Relaxed crystal structures

BaCuB2O5 (C2), relaxed in PBE:
{"group": "C2", "cell": {"a": 6.487, "b": 9.243, "c": 4.14, "beta": 96.64}, "sites": [["Ba", "2a", 0, 0, 0], ["Cu", "2b", 0, 0.5877, 0.5], ["B", "4c", 0.1797, 0.3037, 0.4062], ["O", "2b", 0, 0.2346, 0.5], ["O", "4c", 0.1883, 0.7236, 0.7536], ["O", "4c", 0.2193, 0.4471, 0.4709]]}

BaFeO2F (P4/mmm), relaxed in PBE:
{"group": "P4/mmm", "cell": {"a": 3.919, "c": 4.346}, "sites": [["Ba", "1d", 0.5, 0.5, 0.5], ["Fe", "1a", 0, 0, 0], ["O", "2f", 0, 0.5, 0], ["F", "1b", 0, 0, 0.5]]}

BaCoO2 (P3121), relaxed in PBE:
{"group": "P3_121", "cell": {"a": 5.861, "c": 6.72}, "sites": [["Ba", "3b", 0.3465, 0, "5/6"], ["Co", "3a", 0.4121, 0, "1/3"], ["O", "6c", 0.4278, 0.2958, 0.2041]]}

BaMnO3 (P63/mmc), relaxed in PBE:
{"group": "P6_3/mmc", "cell": {"a": 5.669, "c": 9.258}, "sites": [["Ba", "2a", 0, 0, 0], ["Ba", "2c", "1/3", "2/3", 0.25], ["Mn", "4f", "1/3", "2/3", 0.6125], ["O", "6g", 0.5, 0, 0], ["O", "6h", 0.8121, 0.6242, 0.25]]}

BaFe2O4 (Ama2), relaxed in PBE:
{"group": "Ama2", "cell": {"a": 8.928, "b": 9.393, "c": 5.426}, "sites": [["Ba", "4b", 0.25, 0.0005, 0.025], ["Fe", "8c", 0.0506, 0.3265, 0.9943], ["O", "4a", 0, 0, 0.3534], ["O", "4b", 0.25, 0.3022, 0.9117], ["O", "8c", 0.0397, 0.3266, 0.3361]]}

BaRu2O6 (P-31m), relaxed in PBE:
{"group": "P-31m", "cell": {"a": 5.311, "c": 5.604}, "sites": [["Ba", "1a", 0, 0, 0], ["Ru", "2d", "1/3", "2/3", 0.5], ["O", "6k", 0.3861, 0, 0.3128]]}

BaFe2O3S (P-31m), relaxed in PBE:
{"group": "P-31m", "cell": {"a": 5.614, "c": 9.036}, "sites": [["Ba", "1a", 0, 0, 0], ["Ba", "1b", 0, 0, 0.5], ["Fe", "4h", "1/3", "2/3", 0.2474], ["S", "2c", "1/3", "2/3", 0], ["O", "6k", 0.3693, 0, 0.304]]}

BaFe2O3Se (P-31m), relaxed in PBE:
{"group": "P-31m", "cell": {"a": 5.704, "c": 9.153}, "sites": [["Ba", "1a", 0, 0, 0], ["Ba", "1b", 0, 0, 0.5], ["Fe", "4h", "1/3", "2/3", 0.2613], ["Se", "2c", "1/3", "2/3", 0], ["O", "6k", 0.3765, 0, 0.3129]]}

Ba3Fe4O8Br2 (R-3), relaxed in PBE:
{"group": "R-3", "cell": {"a": 5.433, "c": 39.733}, "sites": [["Ba", "3a", 0, 0, 0], ["Ba", "6c", 0, 0, 0.1074], ["Br", "6c", 0, 0, 0.1953], ["Fe", "6c", 0, 0, 0.2864], ["Fe", "6c", 0, 0, 0.379], ["O", "6c", 0, 0, 0.3328], ["O", "18f", 0.3382, -0.0026, 0.0591]]}
